Relaxed structures: P42/mnm MoO2(001) on Fm-3m GeTe(100)

4 cells of MoO2(001) on 5 of GeTe(100), with [010] along [01-3]; the film is strained by −4.3% and −4.3% in the plane and +5.1% along its normal. The learned potential PET-MAD placed the film on the substrate, for up to three pairs of terminations. DFT then relaxed up to 6 Å on each side of the interface, with the rest of the substrate held and the rest of the film rigid, and the same atoms of each slab alone.

The interface (40 Ge, 36 Mo, 72 O and 40 Te atoms), relaxed in r2SCAN+rVV10:
188
Lattice="4.2036 8.4071 0 -8.4071 4.2036 0 0 0 48" pbc="T T F"
Te -4.203 4.084 6.534
Te 0.001 4.084 6.534
Te -4.203 8.287 6.534
Te 0.001 8.288 6.534
Te -4.203 12.491 6.534
Ge -2.101 2.268 6.706
Ge -6.304 6.472 6.706
Ge -2.101 6.472 6.706
Ge 2.103 6.472 6.706
Ge -2.101 10.676 6.706
Ge -0.004 0.092 9.368
Ge -4.208 4.295 9.368
Ge -0.004 4.295 9.368
Ge -4.208 8.499 9.368
Ge -0.004 8.499 9.368
Te -2.101 2.001 9.488
Te -6.305 6.205 9.488
Te -2.101 6.205 9.488
Te 2.102 6.205 9.488
Te -2.101 10.408 9.488
Te 0 0 12.51
Ge -2.102 2.102 12.51
Te -4.204 4.204 12.51
Te 0 4.204 12.51
Ge -6.305 6.305 12.51
Ge -2.102 6.305 12.51
Ge 2.102 6.305 12.51
Te -4.204 8.407 12.51
Te 0 8.407 12.51
Ge -2.102 10.509 12.51
Ge 0 0 15.483
Te -2.102 2.102 15.483
Ge -4.204 4.204 15.483
Ge 0 4.204 15.483
Te -6.305 6.305 15.483
Te -2.102 6.305 15.483
Te 2.102 6.305 15.483
Ge -4.204 8.407 15.483
Ge 0 8.407 15.483
Te -2.102 10.509 15.483
Te 0 0 18.455
Ge -2.102 2.102 18.455
Te -4.204 4.204 18.455
Te 0 4.204 18.455
Ge -6.305 6.305 18.455
Ge -2.102 6.305 18.455
Ge 2.102 6.305 18.455
Te -4.204 8.407 18.455
Te 0 8.407 18.455
Ge -2.102 10.509 18.455
Ge 0 0 21.427
Te -2.102 2.102 21.427
Ge -4.204 4.204 21.427
Ge 0 4.204 21.427
Te -6.305 6.305 21.427
Te -2.102 6.305 21.427
Te 2.102 6.305 21.427
Ge -4.204 8.407 21.427
Ge 0 8.407 21.427
Te -2.102 10.509 21.427
Ge -2.063 10.51 24.34
Ge -1.983 2.047 24.41
Ge -1.997 6.295 24.445
Te -4.242 8.413 24.41
Te -0.073 8.421 24.392
Te 4.167 8.42 24.372
Te -4.263 4.21 24.485
Ge -6.182 6.297 24.47
Ge 2.262 6.317 24.462
Te -0.071 4.196 24.622
Te 2.089 6.374 27.227
Ge 0.027 8.4 27.193
Ge -4.112 4.158 27.314
Te -2.292 2.111 27.41
Te -6.335 6.298 27.36
Te -2.179 6.373 27.448
Ge 0.307 4.274 27.457
Te -2.219 10.511 27.49
Ge -4.157 8.45 27.556
Ge -8.201 4.234 27.835
Mo -0.941 5.376 29.842
Mo -5.153 7.532 29.931
O -0.423 8.833 29.909
O 0.922 5.832 29.953
O -3.243 7.919 30.025
O -5.274 3.943 30.108
O -2.606 4.724 30.137
O -4.657 10.932 30.097
Mo -2.774 11.67 30.075
O -1.047 1.72 30.226
O -6.882 7.015 30.189
Mo 1.421 9.507 30.211
Mo -1.778 8.239 31.045
Mo 2.382 6.103 31.089
O 1.742 7.968 31.348
O -2.411 10.098 31.293
O -3.39 2.479 31.419
O -7.543 4.604 31.417
O -0.38 4.097 31.519
Mo -3.944 4.359 31.521
O -4.559 6.208 31.5
O -1.105 6.507 31.51
Mo 0.267 2.265 31.575
O -5.279 8.62 31.585
Mo 1.236 9.382 32.648
Mo -2.962 11.481 32.588
O -0.653 8.82 32.746
O -1.16 1.62 32.845
O -5.367 3.722 32.82
O -4.821 10.943 32.791
O -2.502 4.737 32.916
O 1.226 5.843 32.861
O -6.678 6.834 32.94
O -2.967 7.948 32.865
Mo -0.672 5.306 33.083
Mo -4.847 7.403 33.11
Mo 0.289 2.031 34.13
Mo -3.929 4.138 34.106
O -3.354 2.279 34.209
O -7.535 4.372 34.19
O 1.664 8.191 34.196
O -2.513 10.31 34.176
O -0.274 3.852 34.332
O -4.471 5.943 34.354
Mo 2.404 6.389 34.36
O -1.13 6.709 34.352
Mo -1.802 8.501 34.358
O -5.327 8.807 34.358
O -1.028 1.661 35.688
O -5.232 3.763 35.688
O -2.551 4.651 35.69
Mo -0.739 5.257 35.69
O 1.074 5.865 35.688
O -6.755 6.753 35.69
Mo -4.942 7.359 35.69
O -3.13 7.966 35.688
O -0.449 8.854 35.69
Mo 1.363 9.46 35.69
O -4.653 10.956 35.69
Mo -2.841 11.562 35.69
O -3.296 2.368 37.13
O -0.284 3.942 37.129
O -7.5 4.469 37.13
O -4.488 6.043 37.129
O -1.195 6.571 37.13
O 1.817 8.145 37.129
O -5.398 8.673 37.13
O -2.386 10.247 37.129
Mo 0.311 2.103 37.311
Mo -3.892 4.205 37.311
Mo 2.413 6.306 37.311
Mo -1.79 8.408 37.311
O -1.052 1.687 38.64
O -5.255 3.788 38.64
O -2.528 4.618 38.641
Mo -0.739 5.254 38.634
O 1.05 5.89 38.64
O -6.732 6.72 38.641
Mo -4.942 7.356 38.634
O -3.153 7.992 38.64
O -0.427 8.821 38.641
Mo 1.363 9.458 38.634
O -4.63 10.923 38.641
Mo -2.84 11.559 38.634
O -3.341 2.416 39.943
O -7.545 4.518 39.943
O -1.239 6.62 39.943
O -5.443 8.722 39.943
Mo 0.31 2.104 40.039
O -0.24 3.895 39.951
Mo -3.894 4.205 40.039
O -4.444 5.996 39.951
Mo 2.412 6.307 40.039
O 1.862 8.098 39.951
Mo -1.792 8.409 40.039
O -2.342 10.2 39.951
Mo -0.741 5.258 41.167
Mo -4.945 7.36 41.167
Mo 1.361 9.462 41.167
Mo -2.843 11.564 41.167
O -1.127 1.662 41.488
O -5.33 3.764 41.488
O -2.457 4.658 41.491
O 0.975 5.866 41.488
O -6.66 6.76 41.491
O -3.229 7.967 41.488
O -0.355 8.861 41.491
O -4.558 10.963 41.491

The strained slab of P42/mnm MoO2(001) alone (36 Mo and 72 O atoms), relaxed in r2SCAN+rVV10:
108
Lattice="4.2036 8.4071 0 -8.4071 4.2036 0 0 0 25.6" pbc="T T F"
O -0.391 8.837 6.694
O -4.594 10.94 6.694
O -1.197 1.835 7.129
O -5.4 3.937 7.129
O 1.06 5.806 7.067
O -3.143 7.909 7.067
O -2.544 4.826 7.171
Mo -0.81 5.369 7.248
O -6.748 6.928 7.168
Mo -5.015 7.473 7.25
Mo 1.331 9.527 7.368
Mo -2.871 11.629 7.368
Mo 2.623 6.248 8.095
Mo -1.581 8.349 8.095
O 1.842 8.01 8.411
O -2.36 10.112 8.412
O -3.496 2.492 8.527
O -7.699 4.593 8.528
Mo 0.221 2.267 8.63
Mo -3.982 4.369 8.631
O -0.348 4.121 8.706
O -4.552 6.224 8.705
O -1.09 6.591 8.716
O -5.295 8.694 8.718
Mo 1.168 9.393 9.759
Mo -3.035 11.495 9.759
O -1.214 1.686 9.903
O -5.417 3.788 9.904
O -0.727 8.811 9.895
O -4.929 10.91 9.896
O -2.537 4.74 9.995
O 1.141 5.89 10.046
O -6.74 6.841 9.995
O -3.063 7.992 10.047
Mo -0.696 5.353 10.278
Mo -4.9 7.454 10.279
Mo 0.225 2.062 11.21
Mo -3.978 4.164 11.21
O -3.424 2.293 11.296
O -7.628 4.395 11.297
O 1.623 8.228 11.293
O -2.581 10.33 11.293
O -0.321 3.861 11.478
O -4.525 5.963 11.479
Mo 2.317 6.412 11.507
O -1.217 6.726 11.522
Mo -1.886 8.514 11.507
O -5.42 8.828 11.522
O -1.092 1.677 12.821
O -5.295 3.779 12.821
O -2.615 4.667 12.822
Mo -0.802 5.273 12.823
O 1.01 5.881 12.821
O -6.818 6.769 12.822
Mo -5.006 7.375 12.823
O -3.193 7.983 12.821
O -0.513 8.871 12.822
Mo 1.299 9.477 12.823
O -4.716 10.972 12.822
Mo -2.904 11.578 12.823
O -3.36 2.384 14.263
O -0.348 3.958 14.262
O -7.564 4.486 14.263
O -4.551 6.059 14.262
O -1.258 6.587 14.263
O 1.754 8.161 14.262
O -5.462 8.689 14.263
O -2.45 10.263 14.262
Mo 0.248 2.119 14.444
Mo -3.956 4.221 14.444
Mo 2.35 6.322 14.444
Mo -1.854 8.424 14.444
O -1.115 1.703 15.773
O -5.319 3.804 15.773
O -2.592 4.634 15.774
Mo -0.802 5.27 15.767
O 0.987 5.906 15.773
O -6.796 6.736 15.774
Mo -5.006 7.372 15.767
O -3.217 8.008 15.773
O -0.49 8.837 15.774
Mo 1.3 9.474 15.767
O -4.694 10.939 15.774
Mo -2.904 11.576 15.767
O -3.405 2.433 17.076
O -0.304 3.911 17.084
O -7.608 4.534 17.076
O -4.507 6.012 17.084
O -1.303 6.636 17.076
O 1.798 8.114 17.084
O -5.507 8.738 17.076
O -2.405 10.216 17.084
Mo 0.246 2.12 17.172
Mo -3.957 4.222 17.172
Mo 2.348 6.323 17.172
Mo -1.856 8.425 17.172
Mo -0.805 5.274 18.3
Mo -5.008 7.376 18.3
Mo 1.297 9.478 18.3
Mo -2.906 11.58 18.3
O -1.19 1.678 18.621
O -5.394 3.78 18.621
O -2.52 4.674 18.624
O 0.911 5.882 18.621
O -6.724 6.776 18.624
O -3.292 7.984 18.621
O -0.418 8.877 18.624
O -4.622 10.979 18.624
